Relaxed structures from a DFT study of N on Si's site next to a vacancy of Si in Si (Fd-3m)

They can include metastable forms, forms that only their symmetry keeps from distorting, and reference structures, such as a clean host or a free molecule. Many lattices were held, and may come from another functional. Learned potentials proposed many of the starting structures, and made any amorphous part.

A supercell with the defect (1 N and 214 Si atoms, charge +1), relaxed in r2SCAN:
215
Lattice="16.3327 0 0 0 0 16.3327 0 -16.3327 0" pbc="T T T"
Si 6.112 -15.661 0.649
Si 14.298 -12.959 0.648
Si 0.672 -10.221 0.649
Si 3.373 -2.034 0.648
Si 0.681 -15.652 0.668
Si 11.582 -15.667 0.668
Si 3.397 -12.936 0.653
Si 8.85 -12.943 0.678
Si 6.121 -10.212 0.677
Si 11.568 -10.229 0.69
Si 3.389 -7.483 0.678
Si 8.835 -7.498 0.692
Si 14.28 -7.492 0.687
Si 0.666 -4.75 0.668
Si 6.104 -4.764 0.69
Si 11.545 -4.788 0.719
Si 8.84 -2.053 0.687
Si 14.286 -2.046 0.682
Si 4.773 -14.287 2.016
Si 10.222 -14.299 2.037
Si 15.656 -14.293 2.032
Si 2.046 -11.56 2.016
Si 7.492 -11.569 2.036
Si 12.939 -11.592 2.035
Si 10.21 -8.853 2.048
Si 4.763 -8.841 2.036
Si 15.657 -8.848 2.042
Si 2.033 -6.11 2.037
Si 7.48 -6.123 2.048
Si 4.741 -3.393 2.035
Si 15.65 -3.398 2.047
Si 2.04 -0.676 2.032
Si 7.485 -0.676 2.042
Si 12.935 -0.683 2.047
Si 12.929 -6.136 2.065
Si 10.196 -3.403 2.065
Si 8.879 -15.661 3.416
Si 14.299 -15.652 3.402
Si 3.416 -15.645 3.38
Si 0.687 -12.916 3.38
Si 6.135 -12.931 3.392
Si 11.582 -12.945 3.411
Si 3.402 -10.198 3.392
Si 8.85 -10.212 3.407
Si 14.296 -10.213 3.407
Si 0.672 -7.454 3.416
Si 6.121 -7.482 3.407
Si 11.568 -7.495 3.423
Si 3.387 -4.75 3.411
Si 8.837 -4.764 3.423
Si 14.292 -4.759 3.412
Si 0.681 -2.033 3.402
Si 6.12 -2.036 3.407
Si 11.574 -2.041 3.412
Si 2.067 -14.266 4.727
Si 4.779 -11.554 4.748
Si 7.511 -14.287 4.754
Si 12.95 -14.299 4.78
Si 10.222 -11.569 4.764
Si 15.666 -11.571 4.766
Si 2.046 -8.822 4.754
Si 7.492 -8.841 4.764
Si 12.939 -8.841 4.786
Si 4.763 -6.111 4.764
Si 10.211 -6.121 4.781
Si 15.658 -6.074 4.809
Si 2.033 -3.382 4.78
Si 7.492 -3.393 4.786
Si 12.938 -3.395 4.772
Si 4.761 -0.667 4.766
Si 10.259 -0.675 4.809
Si 15.666 -0.666 4.767
Si 0.715 -15.617 6.09
Si 6.147 -15.645 6.111
Si 3.421 -12.911 6.106
Si 8.874 -12.935 6.13
Si 14.31 -12.941 6.136
Si 0.687 -10.185 6.111
Si 6.135 -10.197 6.125
Si 11.582 -10.216 6.14
Si 3.397 -7.459 6.13
Si 8.85 -7.483 6.138
Si 6.117 -4.75 6.14
Si 11.581 -4.752 6.142
Si 3.392 -2.023 6.136
Si 14.3 -2.033 6.127
Si 11.655 -15.666 6.203
Si 14.298 -7.453 6.154
Si 0.667 -4.677 6.203
Si 8.879 -2.034 6.154
Si 4.8 -14.266 7.46
Si 10.243 -14.301 7.496
Si 15.704 -14.288 7.483
Si 7.511 -11.56 7.481
Si 12.95 -11.586 7.494
Si 2.067 -11.533 7.46
Si 4.773 -8.822 7.481
Si 10.222 -8.842 7.494
Si 15.656 -8.838 7.487
Si 2.031 -6.09 7.496
Si 7.49 -6.11 7.494
Si 12.938 -6.078 7.53
Si 4.747 -3.382 7.493
Si 10.254 -3.394 7.53
Si 7.495 -0.676 7.488
Si 2.045 -0.629 7.483
Si 15.653 -3.251 7.603
Si 13.082 -0.679 7.603
Si 8.86 -15.652 8.846
Si 3.437 -15.617 8.812
Si 0.715 -12.895 8.812
Si 6.147 -12.916 8.84
Si 3.416 -10.185 8.84
Si 14.299 -10.208 8.846
Si 0.681 -7.473 8.846
Si 6.125 -2.033 8.846
Si 11.655 -13.008 8.86
Si 8.879 -10.221 8.856
Si 6.112 -7.454 8.856
Si 11.582 -7.474 8.862
Si 8.859 -4.75 8.862
Si 3.324 -4.677 8.86
Si 14.311 -4.684 8.923
Si 11.65 -2.022 8.923
Si 14.653 -15.788 8.983
Si 0.545 -1.68 8.983
N 15.981 -0.352 9.879
Si 13.082 -14.409 10.207
Si 2.045 -14.288 10.156
Si 7.495 -14.293 10.204
Si 4.761 -11.571 10.194
Si 10.259 -11.615 10.202
Si 15.667 -11.573 10.193
Si 12.935 -8.852 10.21
Si 2.04 -8.838 10.204
Si 7.485 -8.848 10.203
Si 4.718 -6.073 10.202
Si 10.203 -6.129 10.213
Si 15.647 -6.121 10.213
Si 7.481 -3.398 10.21
Si 1.924 -3.251 10.207
Si 4.76 -0.666 10.193
Si 10.212 -0.685 10.213
Si 12.928 -3.406 10.356
Si 0.545 -15.788 11.207
Si 11.649 -15.729 11.55
Si 0.604 -4.683 11.549
Si 6.125 -15.652 11.561
Si 8.879 -12.959 11.562
Si 3.392 -12.941 11.55
Si 14.3 -12.933 11.56
Si 0.681 -10.208 11.561
Si 6.12 -10.213 11.564
Si 11.574 -10.218 11.568
Si 3.373 -7.453 11.562
Si 8.84 -7.492 11.58
Si 14.286 -7.488 11.574
Si 6.115 -4.759 11.568
Si 11.548 -4.785 11.632
Si 3.4 -2.033 11.56
Si 8.845 -2.046 11.574
Si 15.653 -14.408 12.779
Si 1.925 -0.68 12.779
Si 4.747 -14.299 12.91
Si 10.254 -14.335 12.922
Si 2.034 -11.585 12.91
Si 7.492 -11.592 12.921
Si 12.938 -11.578 12.922
Si 10.196 -8.87 12.931
Si 15.65 -8.852 12.925
Si 4.741 -8.841 12.921
Si 1.997 -6.078 12.921
Si 7.462 -6.136 12.931
Si 4.755 -3.395 12.922
Si 15.502 -3.404 12.931
Si 12.928 -0.829 12.932
Si 7.48 -0.683 12.925
Si 12.902 -6.174 12.958
Si 10.159 -3.43 12.958
Si 3.324 -15.666 14.205
Si 14.31 -15.728 14.211
Si 0.667 -13.008 14.205
Si 0.603 -2.023 14.21
Si 8.859 -15.667 14.278
Si 6.116 -12.945 14.278
Si 11.581 -12.947 14.279
Si 3.387 -10.216 14.278
Si 8.837 -10.229 14.292
Si 14.292 -10.218 14.286
Si 0.666 -7.474 14.278
Si 6.104 -7.495 14.292
Si 11.545 -7.524 14.315
Si 3.385 -4.751 14.279
Si 8.808 -4.787 14.315
Si 14.228 -4.785 14.312
Si 11.548 -2.104 14.312
Si 6.115 -2.041 14.286
Si 2.032 -14.301 15.618
Si 7.49 -14.299 15.638
Si 12.938 -14.335 15.606
Si 4.763 -11.569 15.638
Si 10.211 -11.587 15.649
Si 15.658 -11.614 15.601
Si 2.033 -8.842 15.638
Si 4.746 -6.121 15.648
Si 1.997 -3.394 15.605
Si 4.718 -0.675 15.601
Si 15.647 -0.685 15.648
Si 7.479 -8.853 15.65
Si 12.929 -8.87 15.664
Si 10.193 -6.139 15.667
Si 15.647 -6.129 15.657
Si 7.462 -3.403 15.664
Si 12.902 -3.43 15.701
Si 10.203 -0.686 15.657
